Relaxed structures from a DFT study of the reaction MoO2Cl2 → MoO2Cl* + Cl* (dissociative adsorption) on bare Pd(111)

They can include metastable forms and reference structures, such as a clean host or a free molecule. Learned potentials proposed many of the starting structures, and made any amorphous part.

A slab (Pd64, net moment 25 μB), relaxed in r2SCAN+rVV10 with the first 32 atoms held:
64
Lattice="11.0037 0 0 -5.5019 9.5295 0 0 0 27.5" pbc="T T F"
Pd 0 1.589 6
Pd 2.751 1.589 6
Pd 5.503 1.589 6
Pd 8.254 1.589 6
Pd -1.375 3.971 6
Pd 1.375 3.971 6
Pd 4.127 3.971 6
Pd 6.878 3.971 6
Pd -2.751 6.354 6
Pd 0 6.354 6
Pd 2.751 6.354 6
Pd 5.503 6.354 6
Pd -4.127 8.736 6
Pd -1.376 8.736 6
Pd 1.375 8.736 6
Pd 4.127 8.736 6
Pd 1.375 0.794 8.246
Pd 4.127 0.794 8.246
Pd 6.878 0.794 8.246
Pd 9.629 0.794 8.246
Pd 0 3.177 8.246
Pd 2.751 3.177 8.246
Pd 5.503 3.177 8.246
Pd 8.254 3.177 8.246
Pd -1.375 5.559 8.246
Pd 1.375 5.559 8.246
Pd 4.127 5.559 8.246
Pd 6.878 5.559 8.246
Pd -2.751 7.942 8.246
Pd 0 7.942 8.246
Pd 2.751 7.942 8.246
Pd 5.503 7.942 8.246
Pd 2.754 -0.001 10.475
Pd -1.372 2.381 10.475
Pd 1.378 2.382 10.475
Pd 4.129 2.382 10.475
Pd 6.881 2.381 10.475
Pd -2.748 4.764 10.475
Pd 0.003 4.764 10.476
Pd 2.753 4.763 10.475
Pd 5.504 4.764 10.475
Pd -4.124 7.146 10.474
Pd -1.373 7.147 10.475
Pd 1.379 7.145 10.475
Pd 4.128 7.145 10.474
Pd -5.499 9.528 10.475
Pd 0.003 9.528 10.474
Pd 2.755 9.528 10.475
Pd 0.004 1.586 12.73
Pd 2.755 1.586 12.729
Pd 5.506 1.585 12.727
Pd 8.258 1.586 12.73
Pd -1.371 3.968 12.731
Pd 1.38 3.969 12.731
Pd 4.131 3.968 12.73
Pd 6.882 3.968 12.729
Pd -2.747 6.351 12.728
Pd 0.005 6.352 12.73
Pd 2.755 6.35 12.73
Pd 5.506 6.351 12.727
Pd -4.123 8.732 12.728
Pd -1.371 8.733 12.727
Pd 1.381 8.733 12.729
Pd 4.131 8.732 12.728

A slab (Cl2MoO2Pd64, net moment 24.4 μB), relaxed in r2SCAN+rVV10 with the first 32 atoms held:
69
Lattice="11.0037 0 0 -5.5019 9.5295 0 0 0 27.5" pbc="T T F"
Pd 0 1.589 6
Pd 2.751 1.589 6
Pd 5.503 1.589 6
Pd 8.254 1.589 6
Pd -1.375 3.971 6
Pd 1.375 3.971 6
Pd 4.127 3.971 6
Pd 6.878 3.971 6
Pd -2.751 6.354 6
Pd 0 6.354 6
Pd 2.751 6.354 6
Pd 5.503 6.354 6
Pd -4.127 8.736 6
Pd -1.376 8.736 6
Pd 1.375 8.736 6
Pd 4.127 8.736 6
Pd 1.375 0.794 8.246
Pd 4.127 0.794 8.246
Pd 6.878 0.794 8.246
Pd 9.629 0.794 8.246
Pd 0 3.177 8.246
Pd 2.751 3.177 8.246
Pd 5.503 3.177 8.246
Pd 8.254 3.177 8.246
Pd -1.375 5.559 8.246
Pd 1.375 5.559 8.246
Pd 4.127 5.559 8.246
Pd 6.878 5.559 8.246
Pd -2.751 7.942 8.246
Pd 0 7.942 8.246
Pd 2.751 7.942 8.246
Pd 5.503 7.942 8.246
Pd -1.357 2.366 10.506
Pd 1.377 2.377 10.475
Pd 4.117 2.372 10.492
Pd 6.884 2.381 10.465
Pd -2.745 4.763 10.466
Pd 0.002 4.762 10.468
Pd 2.753 4.763 10.473
Pd 5.512 4.776 10.491
Pd -1.372 7.144 10.466
Pd 1.38 7.145 10.475
Pd 4.123 7.125 10.5
Pd -4.129 7.161 10.509
Pd -2.75 9.526 10.471
Pd 0.006 9.527 10.47
Pd 2.751 9.525 10.475
Pd 5.502 9.524 10.476
Pd 2.827 1.616 12.743
Pd 5.538 1.583 12.724
Pd 8.237 1.586 12.744
Pd 6.903 3.944 12.727
Pd -1.383 3.973 12.725
Pd 1.37 3.968 12.712
Pd 4.156 3.967 12.716
Pd -2.715 6.325 12.723
Pd -0.012 6.349 12.725
Pd -4.101 8.683 12.737
Pd -1.342 8.72 12.715
Pd 1.375 8.741 12.743
Pd 4.117 8.747 12.722
Pd -0.048 1.61 12.762
Pd 2.716 6.337 12.775
Pd 5.556 6.296 12.799
Cl 1.426 0.827 14.555
Mo 3.962 7.574 14.883
O 5.496 6.785 15.019
Cl 2.284 6.039 15.347
O 3.826 8.885 15.935

A slab (Cl2MoO2Pd64, net moment 24.7 μB), relaxed in r2SCAN+rVV10 with the first 32 atoms held:
69
Lattice="11.0037 0 0 -5.5019 9.5295 0 0 0 27.5" pbc="T T F"
Pd 0 1.589 6
Pd 2.751 1.589 6
Pd 5.503 1.589 6
Pd 8.254 1.589 6
Pd -1.375 3.971 6
Pd 1.375 3.971 6
Pd 4.127 3.971 6
Pd 6.878 3.971 6
Pd -2.751 6.354 6
Pd 0 6.354 6
Pd 2.751 6.354 6
Pd 5.503 6.354 6
Pd -4.127 8.736 6
Pd -1.376 8.736 6
Pd 1.375 8.736 6
Pd 4.127 8.736 6
Pd 1.375 0.794 8.246
Pd 4.127 0.794 8.246
Pd 6.878 0.794 8.246
Pd 9.629 0.794 8.246
Pd 0 3.177 8.246
Pd 2.751 3.177 8.246
Pd 5.503 3.177 8.246
Pd 8.254 3.177 8.246
Pd -1.375 5.559 8.246
Pd 1.375 5.559 8.246
Pd 4.127 5.559 8.246
Pd 6.878 5.559 8.246
Pd -2.751 7.942 8.246
Pd 0 7.942 8.246
Pd 2.751 7.942 8.246
Pd 5.503 7.942 8.246
Pd 0.01 0.01 10.477
Pd 2.753 0.001 10.47
Pd 5.505 0 10.471
Pd 8.247 0.009 10.479
Pd -1.373 2.385 10.476
Pd 1.363 2.378 10.497
Pd 4.128 2.388 10.465
Pd 6.893 2.378 10.496
Pd -2.75 4.774 10.466
Pd 0.003 4.773 10.466
Pd 2.751 4.77 10.47
Pd 5.505 4.771 10.471
Pd 1.394 7.145 10.504
Pd 4.129 7.15 10.468
Pd 6.862 7.145 10.503
Pd -1.374 7.153 10.471
Pd 2.766 1.601 12.726
Pd 5.495 1.601 12.724
Pd -1.373 4.019 12.706
Pd 1.381 3.994 12.717
Pd 4.129 3.951 12.704
Pd 6.877 3.995 12.715
Pd -2.734 6.376 12.73
Pd -0.013 6.375 12.729
Pd -4.089 8.764 12.741
Pd -1.371 8.753 12.729
Pd 1.348 8.763 12.746
Pd 4.139 8.752 12.712
Pd 0.027 1.621 12.774
Pd 8.234 1.624 12.772
Pd 2.72 6.384 12.763
Pd 5.537 6.382 12.766
Cl 9.606 1.587 14.896
Cl 4.088 6.233 14.866
Mo 4.032 8.676 15.199
O 2.566 8.689 16.04
O 5.375 8.674 16.225

A slab (Cl2MoO2Pd64, net moment 24.8 μB), relaxed in r2SCAN+rVV10 with the first 32 atoms held:
69
Lattice="11.0037 0 0 -5.5019 9.5295 0 0 0 27.5" pbc="T T F"
Pd 0 1.589 6
Pd 2.751 1.589 6
Pd 5.503 1.589 6
Pd 8.254 1.589 6
Pd -1.375 3.971 6
Pd 1.375 3.971 6
Pd 4.127 3.971 6
Pd 6.878 3.971 6
Pd -2.751 6.354 6
Pd 0 6.354 6
Pd 2.751 6.354 6
Pd 5.503 6.354 6
Pd -4.127 8.736 6
Pd -1.376 8.736 6
Pd 1.375 8.736 6
Pd 4.127 8.736 6
Pd 1.375 0.794 8.246
Pd 4.127 0.794 8.246
Pd 6.878 0.794 8.246
Pd 9.629 0.794 8.246
Pd 0 3.177 8.246
Pd 2.751 3.177 8.246
Pd 5.503 3.177 8.246
Pd 8.254 3.177 8.246
Pd -1.375 5.559 8.246
Pd 1.375 5.559 8.246
Pd 4.127 5.559 8.246
Pd 6.878 5.559 8.246
Pd -2.751 7.942 8.246
Pd 0 7.942 8.246
Pd 2.751 7.942 8.246
Pd 5.503 7.942 8.246
Pd 1.367 2.386 10.473
Pd 4.125 2.379 10.467
Pd 6.884 2.382 10.481
Pd 9.619 2.383 10.48
Pd -2.751 4.765 10.467
Pd 0.009 4.77 10.503
Pd 2.745 4.756 10.477
Pd 5.497 4.764 10.47
Pd -1.368 7.135 10.486
Pd 6.876 7.14 10.467
Pd 1.364 7.153 10.497
Pd 4.126 7.154 10.489
Pd -2.754 9.524 10.46
Pd 0.003 9.522 10.483
Pd 2.75 9.526 10.474
Pd 5.493 9.519 10.479
Pd 0.005 1.566 12.709
Pd 2.755 1.555 12.714
Pd 5.476 1.603 12.715
Pd -1.396 3.974 12.718
Pd 4.14 3.956 12.734
Pd 6.864 3.982 12.721
Pd 2.797 6.345 12.717
Pd 5.512 6.34 12.735
Pd -2.776 6.35 12.725
Pd -4.125 8.718 12.718
Pd -1.404 8.745 12.719
Pd 8.243 1.627 12.754
Pd 1.374 3.891 12.774
Pd -0.057 6.376 12.793
Pd 1.352 8.74 12.767
Pd 4.147 8.71 12.778
Cl 8.261 0.092 14.633
Mo 1.741 5.631 14.838
O 1.442 3.935 14.996
O 0.253 6.478 15.038
Cl 3.372 6.282 16.263

A slab (Cl2MoO2Pd64, net moment 24.3 μB), relaxed in r2SCAN+rVV10 with the first 32 atoms held:
69
Lattice="11.0037 0 0 -5.5019 9.5295 0 0 0 27.5" pbc="T T F"
Pd 0 1.588 6
Pd 2.751 1.588 6
Pd 5.502 1.588 6
Pd 8.254 1.588 6
Pd -1.376 3.971 6
Pd 1.376 3.971 6
Pd 4.127 3.971 6
Pd 6.878 3.971 6
Pd -2.751 6.354 6
Pd 0 6.354 6
Pd 2.751 6.354 6
Pd 5.502 6.354 6
Pd -4.127 8.736 6
Pd -1.376 8.736 6
Pd 1.376 8.736 6
Pd 4.127 8.736 6
Pd 1.376 0.794 8.246
Pd 4.127 0.794 8.246
Pd 6.878 0.794 8.246
Pd 9.629 0.794 8.246
Pd 0 3.177 8.246
Pd 2.751 3.177 8.246
Pd 5.502 3.177 8.246
Pd 8.254 3.177 8.246
Pd -1.376 5.56 8.246
Pd 1.376 5.56 8.246
Pd 4.127 5.56 8.246
Pd 6.878 5.56 8.246
Pd -2.751 7.942 8.246
Pd 0 7.942 8.246
Pd 2.751 7.942 8.246
Pd 5.502 7.942 8.246
Pd 2.75 0.014 10.491
Pd 5.503 0 10.472
Pd 8.253 -0.001 10.475
Pd -1.375 2.382 10.465
Pd 1.376 2.385 10.47
Pd 4.125 2.385 10.475
Pd 6.878 2.384 10.468
Pd 0.016 4.762 10.509
Pd 2.749 4.769 10.476
Pd 5.481 4.758 10.506
Pd 8.251 4.761 10.465
Pd -1.367 7.134 10.491
Pd 6.876 7.143 10.466
Pd 1.361 7.163 10.501
Pd 4.127 7.15 10.475
Pd 5.5 9.526 10.469
Pd 2.746 1.508 12.739
Pd -0.02 1.569 12.715
Pd 5.51 1.595 12.71
Pd 8.265 1.604 12.725
Pd -1.409 3.955 12.723
Pd 1.327 3.976 12.738
Pd 6.891 3.978 12.725
Pd -2.779 6.346 12.726
Pd 2.772 6.358 12.721
Pd 5.516 6.372 12.745
Pd -4.142 8.709 12.724
Pd -1.386 8.713 12.713
Pd 4.14 8.736 12.743
Pd 4.178 4.003 12.761
Pd -0.068 6.335 12.799
Pd 1.389 8.777 12.773
Cl 2.769 3.112 14.548
Mo 1.831 7.087 14.881
O 0.388 6.142 15.022
Cl 1.335 9.306 15.346
O 3.042 6.555 15.927

A slab (Cl2MoO2Pd64, net moment 24.3 μB), relaxed in r2SCAN+rVV10 with the first 32 atoms held:
69
Lattice="11.0037 0 0 -5.5019 9.5295 0 0 0 27.5" pbc="T T F"
Pd 0 1.589 6
Pd 2.751 1.589 6
Pd 5.503 1.589 6
Pd 8.254 1.589 6
Pd -1.375 3.971 6
Pd 1.375 3.971 6
Pd 4.127 3.971 6
Pd 6.878 3.971 6
Pd -2.751 6.354 6
Pd 0 6.354 6
Pd 2.751 6.354 6
Pd 5.503 6.354 6
Pd -4.127 8.736 6
Pd -1.376 8.736 6
Pd 1.375 8.736 6
Pd 4.127 8.736 6
Pd 1.375 0.794 8.246
Pd 4.127 0.794 8.246
Pd 6.878 0.794 8.246
Pd 9.629 0.794 8.246
Pd 0 3.177 8.246
Pd 2.751 3.177 8.246
Pd 5.503 3.177 8.246
Pd 8.254 3.177 8.246
Pd -1.375 5.559 8.246
Pd 1.375 5.559 8.246
Pd 4.127 5.559 8.246
Pd 6.878 5.559 8.246
Pd -2.751 7.942 8.246
Pd 0 7.942 8.246
Pd 2.751 7.942 8.246
Pd 5.503 7.942 8.246
Pd 0.001 0.004 10.464
Pd 5.502 0.003 10.475
Pd 1.375 2.384 10.462
Pd 4.126 2.387 10.476
Pd 6.875 2.385 10.476
Pd 9.624 2.386 10.469
Pd -0.002 4.784 10.498
Pd 2.753 4.763 10.475
Pd 5.483 4.77 10.506
Pd 8.249 4.765 10.471
Pd -1.377 7.149 10.473
Pd 1.377 7.149 10.471
Pd 4.14 7.148 10.492
Pd 6.874 7.149 10.477
Pd -2.734 9.525 10.494
Pd 2.737 9.524 10.499
Pd -0.009 1.601 12.724
Pd 2.723 1.593 12.724
Pd 5.513 1.599 12.729
Pd 8.271 1.606 12.744
Pd -1.381 3.954 12.737
Pd 1.363 3.95 12.72
Pd 6.91 3.959 12.728
Pd -2.753 6.35 12.712
Pd 0 6.289 12.745
Pd 2.758 6.356 12.704
Pd -4.142 8.768 12.722
Pd -1.431 8.773 12.746
Pd 1.435 8.775 12.748
Pd 4.143 8.772 12.728
Pd 4.106 3.95 12.787
Pd 5.501 6.421 12.785
Cl 0.002 7.943 14.538
Mo 5.852 4.455 14.889
O 5.898 6.18 15.018
Cl 3.701 3.718 15.35
O 6.936 3.723 15.953

A slab (Cl2MoO2Pd64, net moment 24.3 μB), relaxed in r2SCAN+rVV10 with the first 32 atoms held:
69
Lattice="11.0037 0 0 -5.5019 9.5295 0 0 0 27.5" pbc="T T F"
Pd 0 1.589 6
Pd 2.751 1.589 6
Pd 5.503 1.589 6
Pd 8.254 1.589 6
Pd -1.375 3.971 6
Pd 1.375 3.971 6
Pd 4.127 3.971 6
Pd 6.878 3.971 6
Pd -2.751 6.354 6
Pd 0 6.354 6
Pd 2.751 6.354 6
Pd 5.503 6.354 6
Pd -4.127 8.736 6
Pd -1.376 8.736 6
Pd 1.375 8.736 6
Pd 4.127 8.736 6
Pd 1.375 0.794 8.246
Pd 4.127 0.794 8.246
Pd 6.878 0.794 8.246
Pd 9.629 0.794 8.246
Pd 0 3.177 8.246
Pd 2.751 3.177 8.246
Pd 5.503 3.177 8.246
Pd 8.254 3.177 8.246
Pd -1.375 5.559 8.246
Pd 1.375 5.559 8.246
Pd 4.127 5.559 8.246
Pd 6.878 5.559 8.246
Pd -2.751 7.942 8.246
Pd 0 7.942 8.246
Pd 2.751 7.942 8.246
Pd 5.503 7.942 8.246
Pd 1.379 2.381 10.465
Pd 4.132 2.372 10.475
Pd 6.866 2.386 10.51
Pd 9.627 2.378 10.465
Pd 0.003 4.756 10.466
Pd 2.757 4.78 10.5
Pd 5.516 4.762 10.486
Pd 8.252 4.758 10.47
Pd -4.125 7.146 10.471
Pd -1.373 7.143 10.463
Pd 1.38 7.144 10.472
Pd 4.128 7.145 10.48
Pd -2.751 9.525 10.467
Pd 0.019 9.527 10.514
Pd 2.751 9.528 10.475
Pd 5.486 9.519 10.5
Pd 0.019 1.605 12.725
Pd 2.731 1.574 12.727
Pd 8.269 1.597 12.715
Pd 1.37 3.946 12.729
Pd -1.361 3.965 12.716
Pd 4.111 3.96 12.727
Pd -0.017 6.327 12.713
Pd -2.742 6.36 12.719
Pd 5.518 6.36 12.737
Pd -4.107 8.736 12.727
Pd -1.408 8.706 12.724
Pd 1.327 8.739 12.742
Pd 5.473 1.531 12.793
Pd 6.902 4.001 12.796
Pd 2.75 6.282 12.756
Pd 4.19 8.769 12.751
Cl 2.765 7.944 14.544
Mo 5.185 3.502 14.898
O 5.09 1.782 15.038
Cl 7.354 4.186 15.354
O 4.109 4.283 15.936

A slab (Cl2MoO2Pd64, net moment 24.4 μB), relaxed in r2SCAN+rVV10 with the first 32 atoms held:
69
Lattice="11.0037 0 0 -5.5019 9.5295 0 0 0 27.5" pbc="T T F"
Pd 0 1.589 6
Pd 2.751 1.589 6
Pd 5.503 1.589 6
Pd 8.254 1.589 6
Pd -1.375 3.971 6
Pd 1.375 3.971 6
Pd 4.127 3.971 6
Pd 6.878 3.971 6
Pd -2.751 6.354 6
Pd 0 6.354 6
Pd 2.751 6.354 6
Pd 5.503 6.354 6
Pd -4.127 8.736 6
Pd -1.376 8.736 6
Pd 1.375 8.736 6
Pd 4.127 8.736 6
Pd 1.375 0.794 8.246
Pd 4.127 0.794 8.246
Pd 6.878 0.794 8.246
Pd 9.629 0.794 8.246
Pd 0 3.177 8.246
Pd 2.751 3.177 8.246
Pd 5.503 3.177 8.246
Pd 8.254 3.177 8.246
Pd -1.375 5.559 8.246
Pd 1.375 5.559 8.246
Pd 4.127 5.559 8.246
Pd 6.878 5.559 8.246
Pd -2.751 7.942 8.246
Pd 0 7.942 8.246
Pd 2.751 7.942 8.246
Pd 5.503 7.942 8.246
Pd 0 0.004 10.466
Pd 2.753 0.004 10.465
Pd 5.502 0 10.464
Pd -1.378 2.385 10.476
Pd 1.373 2.385 10.471
Pd 4.122 2.403 10.505
Pd 6.874 2.379 10.469
Pd -2.747 4.758 10.487
Pd -0.015 4.78 10.507
Pd 2.747 4.765 10.481
Pd 5.499 4.765 10.474
Pd -1.369 7.146 10.474
Pd 1.387 7.135 10.509
Pd 4.123 7.145 10.472
Pd 6.863 7.141 10.491
Pd 2.748 9.527 10.464
Pd -0.003 1.571 12.724
Pd 2.737 1.565 12.74
Pd 5.498 1.565 12.727
Pd 8.236 1.566 12.722
Pd 1.38 3.937 12.727
Pd 6.863 3.954 12.715
Pd -2.742 6.371 12.713
Pd 5.567 6.397 12.737
Pd -4.114 8.76 12.722
Pd -1.387 8.753 12.721
Pd 1.37 8.767 12.725
Pd 4.128 8.759 12.714
Pd -1.447 3.935 12.773
Pd 4.127 3.904 12.763
Pd -0.01 6.387 12.801
Pd 2.72 6.386 12.757
Cl 4.203 5.58 14.554
Mo 0.366 4.547 14.889
O -1.149 3.721 15.008
Cl 0.049 6.79 15.371
O 1.492 3.882 15.953

A slab (Cl2MoO2Pd64, net moment 24.3 μB), relaxed in r2SCAN+rVV10 with the first 32 atoms held:
69
Lattice="11.0037 0 0 -5.5019 9.5295 0 0 0 27.5" pbc="T T F"
Pd 0 1.588 6
Pd 2.751 1.588 6
Pd 5.502 1.588 6
Pd 8.254 1.588 6
Pd -1.376 3.971 6
Pd 1.376 3.971 6
Pd 4.127 3.971 6
Pd 6.878 3.971 6
Pd -2.751 6.354 6
Pd 0 6.354 6
Pd 2.751 6.354 6
Pd 5.502 6.354 6
Pd -4.127 8.736 6
Pd -1.376 8.736 6
Pd 1.376 8.736 6
Pd 4.127 8.736 6
Pd 1.376 0.794 8.246
Pd 4.127 0.794 8.246
Pd 6.878 0.794 8.246
Pd 9.629 0.794 8.246
Pd 0 3.177 8.246
Pd 2.751 3.177 8.246
Pd 5.502 3.177 8.246
Pd 8.254 3.177 8.246
Pd -1.376 5.56 8.246
Pd 1.376 5.56 8.246
Pd 4.127 5.56 8.246
Pd 6.878 5.56 8.246
Pd -2.751 7.942 8.246
Pd 0 7.942 8.246
Pd 2.751 7.942 8.246
Pd 5.502 7.942 8.246
Pd 2.757 0.006 10.482
Pd -1.368 2.38 10.469
Pd 1.384 2.371 10.475
Pd 4.117 2.387 10.505
Pd 6.877 2.378 10.464
Pd -2.745 4.757 10.467
Pd 0.009 4.761 10.472
Pd 2.767 4.782 10.511
Pd 5.504 4.756 10.467
Pd -4.12 7.142 10.461
Pd -1.37 7.144 10.466
Pd 1.38 7.144 10.479
Pd 4.128 7.144 10.48
Pd 0.016 9.52 10.497
Pd 2.753 9.525 10.476
Pd 5.489 9.515 10.501
Pd -0.001 1.591 12.728
Pd 5.508 1.587 12.72
Pd 8.261 1.608 12.714
Pd -1.372 3.967 12.731
Pd 1.344 3.958 12.723
Pd 6.905 3.964 12.714
Pd -2.738 6.335 12.72
Pd -0.023 6.333 12.728
Pd 5.542 6.346 12.71
Pd -4.107 8.701 12.722
Pd -1.384 8.708 12.723
Pd 1.324 8.762 12.748
Pd 4.184 8.762 12.749
Pd 2.745 1.515 12.79
Pd 4.167 3.972 12.792
Pd 2.746 6.299 12.769
Cl 2.755 7.968 14.557
Mo 2.407 3.502 14.892
O 2.337 1.782 15.036
Cl 4.572 4.211 15.337
O 1.324 4.26 15.94
